SrMgPF (P4/nmm)

SrMgPF was modelled from BaMgPF (P4/nmm; itself a constructed crystal) by replacing Ba by Sr.

The geometry is from r2SCAN+rVV10 (VASP, 520 eV cutoff) under symmetry constraints. Single-point runs followed with the hybrid HSE06 (VASP) and GLLB-SC (GPAW). Values from rev-vdW-DF2 (Quantum ESPRESSO) follow a separate relaxation.

Computing times, on virtual CPUs of a shared Intel Xeon server
Method | k-points | One run
r2SCAN+rVV10 (VASP) | 6×6×3 | not given
rev-vdW-DF2 (Quantum ESPRESSO) | 6×6×3 | 3.1 min on 4 CPUs
GLLB-SC (GPAW) | 6×6×3 | not given
SCAN+rVV10 (VASP) | 6×6×3 | not given
DD-PBE0 (VASP) | 4×4×2 | not given
HSE06 (VASP) | 4×4×2 | not given
One run is the wall time to compute the 8-atom cell from scratch, at fixed geometry with those k-points, plus any analysis of its bands, orbitals and charges, which differs between methods. One run of DD-PBE0 (VASP) leaves out the run for its permittivity.

The formation energy's elemental references include orthorhombic P.

The crystal is tetragonal (P4/nmm). Its primitive cell in POSCAR format:
SrMgPF
1.0
4.1731 0 0
0 4.1731 0
0 0 8.989
F Mg P Sr
2 2 2 2
Direct
0 0 0.5
0.5 0.5 0.5
0 0 0
0.5 0.5 0
0.5 0 0.833
0 0.5 0.167
0.5 0 0.3503
0 0.5 0.6497

Sr has 4 F at 2.48 Å.

At 0 K, rev-vdW-DF2 finds no imaginary vibration at the zone centre.

Band gap (eV): r2SCAN+rVV10 gives 2.14, HSE06 gives 2.49, rev-vdW-DF2 gives 1.77, GLLB-SC gives 3.53
Formation energy (eV/atom): r2SCAN+rVV10 gives −2.315, rev-vdW-DF2 gives −2.152
Volume per atom (Å³): r2SCAN+rVV10 gives 19.57, rev-vdW-DF2 gives 19.69
Bulk modulus (GPa): r2SCAN+rVV10 gives 59, rev-vdW-DF2 gives 54
Harmonic-mean electron mass (m_e): r2SCAN+rVV10 gives 0.447, GLLB-SC gives 0.484
Shear modulus (GPa): r2SCAN+rVV10 gives 36, rev-vdW-DF2 gives 33

In r2SCAN+rVV10 the gap is direct; the valence edge is mainly P p; the conduction edge is mainly Sr d and Mg p.